Relaxed structures from a DFT study of the reaction Se-Se + HF → Se-F + H-Se of one molecule with one Se-Se bond in amorphous GeSe2

They can include metastable forms, forms that only their symmetry keeps from distorting, and reference structures, such as a clean host or a free molecule. Many lattices were held, and may come from another functional. Learned potentials proposed many of the starting structures, and made any amorphous part.

A cell of the film after the reaction (1 F, 34 Ge, 1 H and 68 Se atoms), relaxed in r2SCAN+rVV10:
104
Lattice="14.2692 0.4928 0.2556 0.4714 14.204 0.0246 0.2429 0.0458 15.202" pbc="T T T"
Ge 5.212 4.396 0.305
Se 6.756 6.164 0.301
Se 10.669 5.391 0.424
Se 3.034 5.28 0.454
Ge 3.309 9.094 0.768
Se 5.539 10.228 0.767
Se 9.37 11.516 0.841
Se 1.766 11.273 0.872
Ge 3.529 13.126 0.954
Se 1.533 0.765 1.477
Ge 10.626 13.418 1.565
Se 12.205 9.179 1.688
Ge 8.003 2.543 1.833
Se 8.836 7.972 2.214
Se 5.606 2.978 2.285
Ge 10.109 9.947 2.446
Se 8.345 0.383 2.709
Se 0.518 6.437 2.678
Se 12.654 13.164 2.798
Ge 4.992 10.689 2.97
Se 8.839 4.312 3.19
Se 4.318 12.953 3.229
Se 3.292 9.085 3.311
Se 5.332 6.813 3.486
Ge 13.093 8.38 3.735
Ge 6.553 4.725 3.914
Ge 7.26 8.182 3.961
Se 3.103 4.52 4.329
Se 6.813 10.436 4.494
Se 10.036 10.91 4.607
Ge 12.256 11.681 4.619
Ge 0.972 5.373 4.758
Se 14.108 10.236 4.8
H 10.316 0.594 5.068
Se 11.317 1.679 5.13
Se 11.421 7.446 5.149
Se 1.001 13.652 5.377
Se 13.562 4.3 5.605
Se 6.255 3.436 5.903
Se 8.184 7.11 5.897
Ge 3.969 3.888 6.479
Se 4.533 8.14 6.527
Se 4.363 11.972 6.469
Se 0.706 6.865 6.584
Se 9.917 3.432 6.683
Ge 12.831 6.301 6.697
Ge 13.172 14.533 6.665
Se 2.436 2.127 6.796
Se 12.071 12.464 6.879
Ge 2.159 12.48 7.134
Ge 6.741 8.175 7.435
Se 5.546 0.694 7.565
Se 1.474 10.265 7.635
F 8.942 4.613 7.771
Ge 3.856 10.025 7.767
Se 7.333 10.442 7.942
Se 9.516 14.076 8.241
Se 4.102 5.298 8.39
Ge 10.296 1.903 8.482
Ge 3.447 1.013 8.613
Se 12.627 1.406 8.725
Se 11.587 6.026 8.685
Ge 12.716 9.905 8.796
Se 0.57 3.844 9.087
Se 2.284 13.6 9.229
Ge 7.107 0.613 9.349
Se 6.965 7.292 9.624
Se 10.432 9.801 9.731
Ge 2.74 4.202 10.013
Ge 6.595 9.625 10.067
Se 4.256 10.101 10.095
Se 7.386 2.77 10.323
Ge 13.332 5.887 10.314
Se 13.368 11.817 10.282
Se 14.158 8.146 10.548
Se 6.399 13.104 10.502
Se 9.723 2.797 10.587
Se 3.733 2.136 10.68
Ge 11.326 11.283 11.271
Se 2.908 5.63 11.897
Se 10.056 13.165 12.017
Se 12.382 4.651 12.085
Se 7.601 10.032 12.191
Se 8.912 5.77 12.275
Ge 7.813 12.428 12.286
Se 1.692 9.535 12.474
Se 10.172 7.742 12.791
Ge 13.842 9.027 12.796
Se 1.004 13.508 12.965
Se 4.345 11.427 13.08
Se 0.899 2.978 13.446
Se 11.889 10.202 13.396
Se 5.169 2.919 13.727
Ge 3.012 3.999 13.664
Ge 11.896 6.349 13.677
Ge 2.09 11.524 13.702
Ge 4.757 13.756 13.753
Se 13.981 7.26 14.349
Se 7.181 13.424 14.302
Ge 8.833 5.039 14.524
Ge 0.558 0.942 14.69
Se 8.502 2.676 14.677
Se 11.723 14.366 14.735
Se 12.506 2.025 15.384

A cell of the film after the reaction (1 F, 34 Ge, 1 H and 68 Se atoms), relaxed in r2SCAN+rVV10:
104
Lattice="14.4029 -0.4137 -0.1666 -0.4284 14.7986 0.2895 -0.1702 0.2859 14.8278" pbc="T T T"
Ge 5.638 6.796 0.333
Se 5.321 4.428 0.662
Se 9.038 12.594 0.727
Se 9.088 5.244 0.828
Se 0.573 12.6 0.945
Se 9.653 1.765 1.03
Se 5.645 11.345 1.1
Ge 6.893 13.329 1.33
Se 12.964 5.05 1.461
Ge 3.553 8.168 2.037
Se 13.612 8.956 2.096
Se 0.803 1.406 2.646
Se 1.989 6.49 2.645
Se 5.812 7.686 2.565
Ge 12.683 6.921 2.889
Ge 5.133 4.311 3.008
Se 2.655 10.038 3.122
Ge 4.5 11.508 3.155
Se 3.438 13.607 3.229
Se 4.631 1.969 3.295
Se 11.31 14.494 3.33
Se 7.067 14.635 3.318
Se 10.541 7.249 3.92
Se 7.233 4.71 4.06
Ge 2.383 2.031 4.232
Ge 3.337 5.454 4.248
Ge 13.898 -0.207 4.275
Se -0.15 12.655 4.375
Se 13.938 6.496 4.872
Se 6.065 10.992 4.87
Ge 10.519 0.018 4.994
Ge 1.971 13.294 5.113
Se 9.435 2.189 5.186
Se 11.448 3.51 5.151
Ge 6.79 13.216 5.209
Ge 6.451 1.733 5.393
Se 1.906 4.017 5.421
Ge 12 7.5 5.802
Se 4.406 6.814 5.862
Se 12.164 9.864 5.986
Se 9.003 12.822 5.984
Se 2.342 0.546 6.062
Ge 6.163 5.182 6.139
Se 12.281 0.398 6.716
Se 1.654 9.959 6.708
Se 5.362 14.373 6.698
Se 2.926 11.917 6.835
Se 5.456 3.157 7.129
Se 7.884 6.414 7.221
Ge 11.778 4.185 7.436
Ge 13.977 10.209 7.523
Se 11.526 6.523 7.893
Se 13.931 3.346 7.985
Se 1.58 6.765 8.154
Se -0.005 12.924 8.259
Se 7.162 11.369 8.402
Se 4.957 9.016 8.578
Ge 12.262 13.305 8.621
Ge 10.855 1.046 8.664
Se 10.73 11.572 8.718
Se 8.688 0.125 8.818
Se 10.228 3.302 8.992
Ge 6.664 7.296 9.024
Ge 3.476 7.344 9.494
Ge 8.779 12.664 9.546
Se 13.411 9.237 9.621
Se 5.151 5.72 9.965
Ge 0.403 7.76 9.998
Se 12.451 0.032 10.135
Se 2.327 0.36 10.075
Se 2.317 4.125 10.344
Se 8.429 8.179 10.329
Ge -0.048 4.332 10.43
Ge 7.293 10.276 10.51
Se 5.932 0.146 10.873
Se 13.341 5.895 11.02
Se 5.094 9.945 11.241
Se 2.314 8.195 11.345
Ge 1.801 2.151 11.561
Se 8.412 11.909 11.78
Se 13.976 2.332 11.998
Ge 3.353 14.626 12.169
Se 9.5 0.483 12.293
Se -0.468 13.489 12.326
Se 7.182 3.434 12.63
Ge 7.2 1.04 12.664
H 6.106 8.126 12.69
F 5.609 10.567 12.933
Se 10.981 4.237 12.989
Se 3.288 12.386 12.959
Se 3.118 1.514 13.422
Se 7.097 7.359 13.49
Se 0.426 9.829 13.473
Se 11.29 7.929 13.614
Ge 1.029 12.156 13.594
Ge 8.994 3.653 14.171
Se 11.32 11.221 14.305
Ge 12.886 12.988 14.294
Se 3.514 8.294 14.516
Ge 10.135 0.185 14.554
Se 12.503 0.307 14.64
Ge 12.838 9.424 14.642
Se 6.103 0.617 14.713
Ge 11.108 5.853 14.724

A cell of the film with the gas or its products, at a minimum along the reaction's path (1 F, 34 Ge, 1 H and 68 Se atoms), relaxed in r2SCAN+rVV10:
104
Lattice="14.2692 0.4928 0.2556 0.4714 14.204 0.0246 0.2429 0.0458 15.202" pbc="T T T"
Se 12.175 2.041 0.239
Ge 5.083 4.456 0.294
Se 6.628 6.225 0.285
Se 2.894 5.31 0.428
Se 10.544 5.454 0.393
Ge 3.187 9.13 0.794
Se 5.427 10.245 0.762
Se 1.653 11.316 0.869
Se 9.281 11.631 0.915
Ge 3.414 13.173 0.924
Se 1.442 0.821 1.437
Se 12.109 9.31 1.672
Ge 10.516 13.539 1.671
Ge 7.888 2.614 1.849
Se 8.762 8.054 2.222
Se 5.495 3.068 2.3
Ge 10.022 10.038 2.486
Se 0.434 6.519 2.63
Se 8.17 0.464 2.736
Ge 4.896 10.757 2.956
Se 12.516 13.38 3.005
Se 8.748 4.399 3.176
Se 4.25 13.032 3.182
Se 3.187 9.171 3.332
Se 5.246 6.901 3.495
Ge 13.007 8.454 3.69
Ge 6.466 4.816 3.896
Ge 7.175 8.268 3.955
Se 3.02 4.611 4.296
Se 6.725 10.521 4.478
Ge 0.869 5.434 4.71
Se 9.949 10.956 4.666
Ge 12.163 11.729 4.713
Se 14.027 10.29 4.766
Se 11.013 1.459 5.02
Se 11.33 7.507 5.093
Se 0.931 13.744 5.303
Se 13.448 4.355 5.503
Se 6.182 3.579 5.918
Se 8.107 7.252 5.927
Se 10.123 3.152 6.43
Se 4.259 12.048 6.414
Ge 3.877 4.007 6.456
Se 4.426 8.242 6.515
Ge 13.073 14.626 6.548
Ge 12.742 6.347 6.624
Se 0.608 6.91 6.551
Se 2.393 2.203 6.747
Se 12.125 12.475 6.966
Ge 2.057 12.58 7.07
Ge 6.623 8.303 7.434
Se 5.507 0.728 7.524
Se 1.357 10.375 7.605
Ge 3.737 10.133 7.748
Se 7.219 10.562 7.95
Se 9.467 14.018 8.3
Ge 10.244 1.838 8.398
Se 3.931 5.438 8.357
Ge 3.401 1.078 8.559
Se 11.489 6.078 8.611
Se 12.569 1.401 8.664
Ge 12.611 10.023 8.788
Se 0.462 3.862 9.055
Se 2.21 13.698 9.172
Ge 7.044 0.629 9.325
Se 6.802 7.409 9.624
Se 10.315 9.921 9.708
Ge 2.631 4.26 9.974
Ge 6.459 9.748 10.067
Se 4.125 10.237 10.082
Se 7.296 2.783 10.337
Se 9.655 3.059 10.35
Ge 13.223 5.916 10.272
Se 13.268 11.892 10.327
Se 14.045 8.172 10.518
Se 6.291 13.194 10.527
Se 3.71 2.226 10.611
Ge 11.215 11.356 11.286
H 11.01 1.663 11.621
F 11.819 1.278 11.943
Se 2.782 5.66 11.881
Se 12.273 4.679 12.044
Se 9.945 13.217 12.109
Se 7.476 10.107 12.191
Se 8.761 5.783 12.261
Ge 7.697 12.499 12.319
Se 1.568 9.559 12.472
Se 10.042 7.764 12.722
Ge 13.718 9.05 12.768
Se 0.813 13.504 12.964
Se 4.22 11.449 13.077
Se 0.797 2.977 13.379
Se 11.748 10.201 13.375
Ge 2.891 4.019 13.64
Ge 11.762 6.382 13.628
Se 5.053 2.945 13.743
Ge 1.96 11.557 13.694
Ge 4.624 13.789 13.731
Se 13.838 7.287 14.327
Se 7.037 13.472 14.332
Ge 8.702 5.085 14.52
Ge 0.437 0.967 14.663
Se 8.38 2.727 14.692
Se 11.612 14.435 14.827

A cell of the film with the gas or its products, at a minimum along the reaction's path (1 F, 34 Ge, 1 H and 68 Se atoms), relaxed in r2SCAN+rVV10:
104
Lattice="14.2692 0.4928 0.2556 0.4714 14.204 0.0246 0.2429 0.0458 15.202" pbc="T T T"
Se 12.235 2.02 0.271
Ge 5.107 4.46 0.343
Se 10.555 5.355 0.32
Se 6.681 6.196 0.267
Se 2.948 5.377 0.52
Se 5.361 10.063 0.795
Ge 3.072 9.063 0.909
Se 1.643 11.336 0.924
Se 9.355 11.595 0.93
Ge 3.454 13.137 0.954
Se 1.557 0.844 1.487
Se 12.214 9.311 1.669
Ge 10.592 13.499 1.665
Ge 7.935 2.58 1.841
Se 8.861 8.031 2.21
Se 5.546 3.044 2.335
Ge 10.119 10.012 2.5
Se 0.545 6.514 2.622
Se 8.307 0.468 2.796
Se 12.633 13.237 2.92
Ge 4.904 10.664 2.983
Se 8.794 4.43 3.079
Se 4.318 12.96 3.196
Se 3.163 9.14 3.434
Se 5.338 6.864 3.513
Ge 13.101 8.433 3.675
Ge 6.54 4.791 3.889
Ge 7.27 8.232 3.947
Se 3.137 4.589 4.348
Se 6.783 10.478 4.454
Ge 0.99 5.436 4.705
Se 10.021 10.933 4.682
Ge 12.232 11.707 4.728
Se 11.27 1.389 4.771
Se 14.06 10.238 4.862
Se 11.408 7.414 4.992
Se 1.075 13.758 5.331
Se 13.587 4.345 5.509
Se 6.288 3.588 5.937
Se 8.205 7.227 5.922
Se 10.156 3.065 6.035
Ge 3.981 3.991 6.526
Se 0.699 6.938 6.52
Se 4.499 8.23 6.54
Se 4.434 12.108 6.538
Ge 13.189 14.653 6.493
Ge 12.842 6.355 6.567
Se 2.502 2.184 6.807
Se 12.207 12.532 6.959
Ge 2.194 12.599 7.11
Ge 6.71 8.27 7.423
Se 1.48 10.392 7.605
Se 5.624 0.966 7.758
Ge 3.857 10.138 7.774
Se 7.307 10.524 7.952
Ge 10.208 1.912 8.077
Se 9.51 14.066 8.281
Se 12.527 1.596 8.539
Se 4.112 5.337 8.478
Se 11.556 6.179 8.533
Ge 3.445 1.128 8.703
Ge 12.7 10.055 8.798
Se 0.54 3.935 8.991
Se 2.27 13.698 9.221
Se 9.153 3.629 9.411
Ge 7.167 0.617 9.529
Se 6.912 7.363 9.606
Se 10.391 9.914 9.673
Ge 2.657 4.274 10.06
Ge 6.563 9.695 10.073
Se 4.228 10.18 10.11
Ge 13.254 5.918 10.216
H 10.303 3.777 10.346
Se 13.308 11.906 10.378
Se 14.078 8.163 10.53
Se 6.399 13.077 10.517
Se 3.533 2.204 10.804
Se 7.695 2.264 11.167
Ge 11.245 11.325 11.3
Se 12.252 4.601 11.916
Se 2.771 5.72 11.935
Se 9.988 13.182 12.114
Se 8.724 5.685 12.216
Se 7.561 10.034 12.201
F 6.714 1.17 12.382
Ge 7.742 12.431 12.38
Se 1.555 9.534 12.539
Se 10.022 7.66 12.659
Ge 13.714 8.998 12.786
Se 0.985 13.578 13.001
Se 4.226 11.364 13.125
Se 11.721 10.111 13.367
Se 0.789 3.063 13.521
Ge 11.747 6.279 13.548
Ge 2.899 4.104 13.722
Ge 1.981 11.54 13.749
Se 5.023 2.986 13.782
Ge 4.742 13.694 13.771
Se 13.812 7.179 14.28
Ge 8.695 4.99 14.482
Se 7.064 13.141 14.494
Ge 0.522 1.002 14.736
Se 8.354 2.636 14.685
Se 11.697 14.407 14.826

A cell of the film after the reaction (1 F, 34 Ge, 1 H and 68 Se atoms), relaxed in r2SCAN+rVV10:
104
Lattice="14.2692 0.4928 0.2556 0.4714 14.204 0.0246 0.2429 0.0458 15.202" pbc="T T T"
Ge 5.208 4.468 0.233
Se 6.781 6.213 0.267
Se 12.28 2.013 0.368
Se 3.061 5.411 0.425
Se 10.683 5.439 0.398
Se 5.446 10.198 0.801
Ge 3.183 9.116 0.853
Se 1.715 11.35 0.918
Se 9.324 11.588 0.89
Ge 3.536 13.15 1.015
Se 1.597 0.823 1.574
Se 12.148 9.311 1.643
Ge 10.565 13.493 1.643
Ge 7.955 2.583 1.808
Se 5.554 3.024 2.216
Se 8.833 7.989 2.222
Ge 10.053 9.995 2.472
Se 0.472 6.445 2.594
Se 8.225 0.428 2.691
Ge 4.946 10.667 3.013
Se 12.548 13.354 3.005
Se 8.784 4.333 3.201
Se 4.348 12.953 3.279
Se 3.209 9.122 3.386
Se 5.326 6.803 3.501
Ge 13.056 8.407 3.636
Ge 6.486 4.707 3.882
Ge 7.259 8.15 3.978
Se 3.041 4.564 4.351
Se 6.785 10.39 4.517
Se 9.96 10.934 4.639
Ge 0.887 5.403 4.705
Se 14.062 10.251 4.72
Ge 12.182 11.665 4.676
Se 11.124 1.435 5.035
Se 11.351 7.47 5.006
Se 1.047 13.543 5.164
Se 13.449 4.353 5.552
Se 6.162 3.455 5.887
Se 8.194 7.138 5.957
Se 10.325 3.134 6.513
Ge 3.859 3.87 6.506
Se 0.616 6.957 6.477
Se 4.457 12.007 6.492
Ge 13.228 14.497 6.458
Ge 12.75 6.387 6.601
Se 4.537 8.121 6.628
Se 2.342 2.092 6.785
Se 12.132 12.432 6.922
Ge 2.187 12.445 6.973
Ge 6.751 8.234 7.476
Se 1.512 10.23 7.502
Se 5.463 0.956 7.755
Ge 3.882 10.069 7.78
Se 7.347 10.51 7.937
Se 9.469 14.042 8.31
Ge 10.477 1.689 8.384
Se 4.055 5.144 8.496
Se 12.795 1.243 8.574
Se 11.461 6.333 8.603
Ge 3.272 1.06 8.71
Ge 12.731 10.107 8.776
Se 0.382 4.073 8.903
Se 2.176 13.508 9.091
Ge 7.143 0.803 9.439
Se 6.966 7.396 9.685
Se 10.426 9.993 9.71
H 10.359 4.029 9.962
Ge 2.489 4.195 10.034
Ge 6.602 9.745 10.082
Se 4.27 10.227 10.114
Ge 13.228 6.088 10.239
Se 13.373 11.975 10.326
Se 10.127 2.684 10.531
Se 7.434 2.925 10.507
F 5.563 3.012 10.491
Se 14.129 8.297 10.529
Se 6.412 13.298 10.574
Se 2.827 1.991 10.839
Ge 11.328 11.419 11.289
Se 2.679 5.689 11.864
Se 12.5 4.813 12.073
Se 10.067 13.287 12.121
Se 8.929 5.787 12.239
Se 7.616 10.162 12.201
Ge 7.81 12.557 12.336
Se 1.662 9.656 12.473
Se 10.161 7.793 12.74
Ge 13.814 9.143 12.792
Se 4.329 11.505 13.115
Se 1.003 13.618 13.052
Se 11.839 10.283 13.389
Se 0.843 3.07 13.623
Se 5.124 3.05 13.62
Ge 2.967 4.115 13.655
Ge 11.902 6.458 13.678
Ge 2.076 11.611 13.75
Ge 4.745 13.826 13.817
Se 13.954 7.412 14.384
Se 7.164 13.479 14.382
Ge 8.851 5.073 14.498
Se 8.483 2.72 14.653
Ge 0.572 1.003 14.823
Se 11.739 14.428 14.84

A cell of the film after the gas was taken out (34 Ge and 68 Se atoms), relaxed in r2SCAN+rVV10:
102
Lattice="14.2692 0.4928 0.2556 0.4714 14.204 0.0246 0.2429 0.0458 15.202" pbc="T T T"
Ge 5.097 4.46 0.28
Se 6.646 6.223 0.288
Se 2.913 5.326 0.414
Se 10.557 5.449 0.397
Ge 3.175 9.132 0.788
Se 5.419 10.241 0.758
Se 1.65 11.33 0.859
Se 9.293 11.623 0.907
Ge 3.425 13.174 0.924
Se 1.458 0.832 1.441
Se 12.119 9.302 1.674
Ge 10.521 13.529 1.678
Ge 7.885 2.607 1.829
Se 8.761 8.045 2.216
Se 5.491 3.056 2.275
Ge 10.028 10.025 2.48
Se 0.447 6.521 2.638
Se 8.162 0.454 2.714
Ge 4.888 10.741 2.955
Se 12.508 13.384 3.024
Se 8.74 4.378 3.174
Se 4.241 13.017 3.187
Se 3.179 9.155 3.325
Se 5.251 6.878 3.498
Ge 13.015 8.452 3.696
Ge 6.458 4.786 3.891
Ge 7.177 8.25 3.955
Se 3.017 4.594 4.295
Se 6.72 10.505 4.473
Ge 0.871 5.427 4.715
Se 9.942 10.943 4.658
Ge 12.152 11.724 4.724
Se 14.025 10.297 4.772
Se 10.987 1.476 5.092
Se 11.335 7.503 5.09
Se 0.882 13.721 5.34
Se 13.445 4.353 5.508
Se 6.168 3.518 5.894
Se 8.11 7.242 5.931
Ge 3.869 3.962 6.45
Se 4.235 12.038 6.41
Se 10.15 3.194 6.492
Se 4.434 8.234 6.525
Ge 12.743 6.346 6.629
Se 0.61 6.909 6.552
Ge 13.034 14.605 6.607
Se 2.349 2.189 6.749
Se 12.067 12.455 6.984
Ge 2.034 12.552 7.086
Ge 6.634 8.311 7.434
Se 5.453 0.714 7.521
Se 1.359 10.34 7.623
Ge 3.742 10.123 7.755
Se 7.232 10.575 7.933
Se 9.416 14.069 8.261
Se 3.961 5.388 8.351
Ge 10.22 1.868 8.465
Ge 3.355 1.066 8.565
Se 11.477 6.093 8.611
Se 12.541 1.39 8.719
Ge 12.612 10.019 8.775
Se 0.447 3.88 9.042
Se 2.183 13.671 9.186
Ge 7.008 0.682 9.309
Se 6.824 7.431 9.628
Se 10.323 9.912 9.713
Ge 2.617 4.255 9.967
Ge 6.486 9.774 10.06
Se 4.147 10.249 10.084
Se 7.268 2.896 10.167
Ge 13.205 5.919 10.275
Se 13.287 11.872 10.327
Se 9.609 2.982 10.451
Se 14.033 8.174 10.52
Se 6.294 13.236 10.549
Se 3.652 2.208 10.621
Ge 11.227 11.35 11.285
Se 2.788 5.675 11.859
Se 12.255 4.68 12.044
Se 9.985 13.246 12.052
Se 7.511 10.144 12.179
Se 8.77 5.802 12.261
Ge 7.733 12.536 12.309
Se 1.578 9.566 12.459
Se 10.051 7.773 12.741
Ge 13.726 9.057 12.769
Se 0.887 13.543 12.95
Se 4.242 11.449 13.077
Se 0.805 3.009 13.391
Se 11.763 10.216 13.385
Ge 2.91 4.043 13.623
Ge 11.774 6.386 13.636
Se 5.069 2.968 13.711
Ge 1.981 11.559 13.685
Ge 4.657 13.789 13.729
Se 13.854 7.29 14.323
Se 7.068 13.47 14.342
Ge 8.717 5.085 14.514
Ge 0.467 0.991 14.664
Se 8.397 2.725 14.676
Se 11.641 14.407 14.83
Se 12.429 2.092 15.39

A cell of the film with the gas or its products, at a minimum along the reaction's path (1 F, 34 Ge, 1 H and 68 Se atoms), relaxed in r2SCAN+rVV10:
104
Lattice="14.4688 0.1733 -0.3084 0.1747 14.6776 0.3222 -0.3135 0.3205 15.156" pbc="T T T"
Ge 10.186 3.654 0.01
Ge 1.516 3.172 0.331
Se 6.342 12.441 0.515
Se 0.787 5.444 0.55
Se 4.149 7.512 0.557
Se 11.572 9.017 0.556
Ge 2.461 9.164 0.585
Ge 14.373 0.85 0.821
Se 12.199 4.704 0.77
Ge 4.806 14.341 0.905
Ge 6.844 2.856 1.187
Se 8.203 9.913 1.512
Se 10.321 13.055 1.517
Se 0.281 12.964 1.565
Se 12.243 1.432 1.758
Se 9.118 2.782 1.929
Se 6.091 5.041 1.891
Se 5.674 1.101 2.215
Se 1.558 1.891 2.337
Ge 10.152 8.696 2.445
Se 1.399 9.483 2.683
Ge 5.635 11.934 2.702
Se 9.391 6.507 2.796
Se 3.719 13.263 2.84
Ge 11.555 5.528 2.89
Se 5.292 9.585 3.039
Ge 9.113 11.675 3.01
Se 13.287 7.125 3.155
Ge 11.609 14.189 3.168
Ge 6.141 4.58 4.227
Ge 3.224 9.61 4.178
Se 10.421 10.132 4.307
Se 7.35 12.562 4.28
Se 9.924 0.242 4.525
Se 13.163 13.02 4.52
Se 11.545 3.94 4.662
Se 7.31 2.575 4.764
Se 3.949 3.971 5
Se 2.621 11.538 5.426
Ge 13.273 7.572 5.5
Se 14.296 9.71 5.516
Se 7.029 6.378 5.637
Se 3.428 7.717 5.567
Ge 5.277 2.269 5.971
Ge 11.697 13.833 6.237
Se 4.673 14.723 6.185
Ge 10.609 5.295 6.396
Se 11.084 7.598 6.397
Ge 1.541 8.266 6.906
Se 8.326 5.145 7.099
Se 10.617 11.866 7.098
Se 0.325 6.246 7.253
Se 12.569 0.631 7.369
Ge 3.164 11.318 7.724
Ge 10.461 1.834 7.947
Se 2.119 2.268 7.932
Se 5.542 11.508 7.859
Se 5.991 2.794 8.166
Se 11.782 4.118 8.178
Ge 3.445 14.858 8.225
Se 1.775 13.172 8.305
H 5.805 6.966 8.944
Se 2.265 9.417 8.86
Ge 3.893 3.415 9.043
Se 3.703 5.806 8.982
Se 12.841 9.283 8.979
F 6.549 7.536 9.071
Ge 9.838 12.334 9.289
Se 8.152 14.006 9.589
Se 8.874 10.24 9.817
Ge 6.054 12.829 9.772
Se 9.818 6.96 10.142
Se 10.964 1.302 10.316
Se 4.558 14.574 10.313
Ge 11.113 5.005 10.425
Se 11.748 12.93 10.579
Ge 11.934 7.898 10.68
Ge 12.877 10.865 10.736
Se 7.76 3.566 10.844
Se 13.14 5.931 11.235
Se 3.72 3.12 11.39
Ge 3.74 5.492 11.376
Ge 10.003 3.065 11.482
Se 0.612 11.452 11.495
Se 5.808 11.651 11.816
Ge 8.006 10.843 11.947
Se 2.047 6.852 12.284
Se 11.891 9.5 12.424
Se 5.601 6.356 12.598
Ge 7.164 4.602 12.892
Se 7.988 8.872 13.265
Se 9.369 12.214 13.396
Se 10.481 2.252 13.651
Ge 0.552 11.242 13.839
Se 3.178 0.638 13.957
Se 6.473 2.67 14.034
Se 8.913 5.777 13.984
Se -0.272 2.131 14.207
Se 13.326 12.89 14.425
Se 0.182 8.957 14.5
Se 3.337 3.956 14.566
Ge 2.512 6.198 14.566
Ge 9.334 10.233 14.648
Se 2.732 11.544 14.684

A cell of the film with the gas or its products, at a minimum along the reaction's path (1 F, 34 Ge, 1 H and 68 Se atoms), relaxed in r2SCAN+rVV10:
104
Lattice="14.4688 0.1733 -0.3084 0.1747 14.6776 0.3222 -0.3135 0.3205 15.156" pbc="T T T"
Ge 10.186 3.638 0.008
Ge 1.503 3.185 0.269
Se 0.738 5.453 0.396
Se 4.136 7.489 0.496
Se 11.577 8.951 0.541
Se 6.358 12.415 0.506
Ge 2.463 9.151 0.564
Ge 14.38 0.861 0.808
Se 12.207 4.667 0.777
Ge 4.811 14.312 0.888
Ge 6.839 2.829 1.168
Se 8.218 9.875 1.513
Se 10.335 13.029 1.514
Se 0.308 12.976 1.568
Se 12.25 1.419 1.764
Se 9.112 2.761 1.921
Se 6.07 5.004 1.881
Se 5.671 1.075 2.201
Se 1.55 1.943 2.301
Ge 10.166 8.655 2.441
Se 1.403 9.448 2.67
Ge 5.649 11.905 2.691
Se 9.407 6.469 2.807
Se 3.729 13.231 2.827
Ge 11.567 5.484 2.9
Se 5.288 9.555 3.011
Ge 9.135 11.637 3.004
Se 13.314 7.063 3.159
Ge 11.624 14.167 3.164
Ge 6.142 4.523 4.211
Ge 3.227 9.584 4.165
Se 10.456 10.1 4.294
Se 7.365 12.519 4.274
Se 9.936 0.22 4.519
Se 13.181 13.005 4.521
Se 11.527 3.9 4.677
Se 7.336 2.534 4.752
Se 3.97 3.904 5.021
Se 2.638 11.521 5.412
Ge 13.294 7.519 5.501
Se 14.309 9.662 5.506
Se 7.03 6.351 5.578
Se 3.463 7.711 5.577
Ge 5.316 2.205 5.977
Ge 11.711 13.821 6.232
Se 4.675 14.664 6.175
Ge 10.594 5.272 6.4
Se 11.104 7.568 6.396
Ge 1.556 8.225 6.901
Se 8.298 5.155 7.095
Se 10.643 11.845 7.092
Se 0.352 6.203 7.256
Se 12.577 0.621 7.367
Ge 3.124 11.287 7.721
Se 2.125 2.251 7.898
Ge 10.467 1.813 7.961
Se 5.523 11.396 7.956
Se 6.005 2.694 8.178
Se 11.77 4.104 8.184
Ge 3.432 14.836 8.201
Se 1.753 13.156 8.282
Se 3.843 5.786 8.902
Se 2.249 9.387 8.862
Ge 3.907 3.409 9.007
Se 12.822 9.286 8.969
Ge 9.835 12.337 9.265
H 5.716 9.418 9.361
Se 8.148 14.022 9.495
Se 8.86 10.254 9.818
Ge 6.063 12.85 9.794
F 5.878 8.682 9.933
Se 9.818 6.947 10.155
Se 10.999 1.298 10.326
Se 4.52 14.549 10.305
Ge 11.116 4.992 10.438
Se 11.727 12.932 10.578
Ge 11.936 7.893 10.672
Ge 12.862 10.869 10.729
Se 7.775 3.546 10.836
Se 13.147 5.93 11.222
Ge 3.8 5.509 11.281
Se 3.723 3.135 11.353
Ge 10.011 3.046 11.49
Se 0.593 11.472 11.487
Se 5.854 11.757 11.879
Ge 8.019 10.851 11.962
Se 2.093 6.871 12.176
Se 11.886 9.494 12.416
Se 5.623 6.343 12.586
Ge 7.168 4.583 12.884
Se 7.97 8.863 13.249
Se 9.417 12.18 13.416
Se 10.479 2.229 13.658
Ge 0.553 11.252 13.834
Se 3.187 0.604 13.939
Se 14.196 2.275 13.865
Se 6.471 2.647 14.018
Se 8.92 5.758 13.977
Se 13.329 12.888 14.448
Se 3.329 3.971 14.517
Ge 2.493 6.206 14.462
Se 0.183 8.964 14.475
Ge 9.342 10.186 14.644
Se 2.733 11.543 14.682
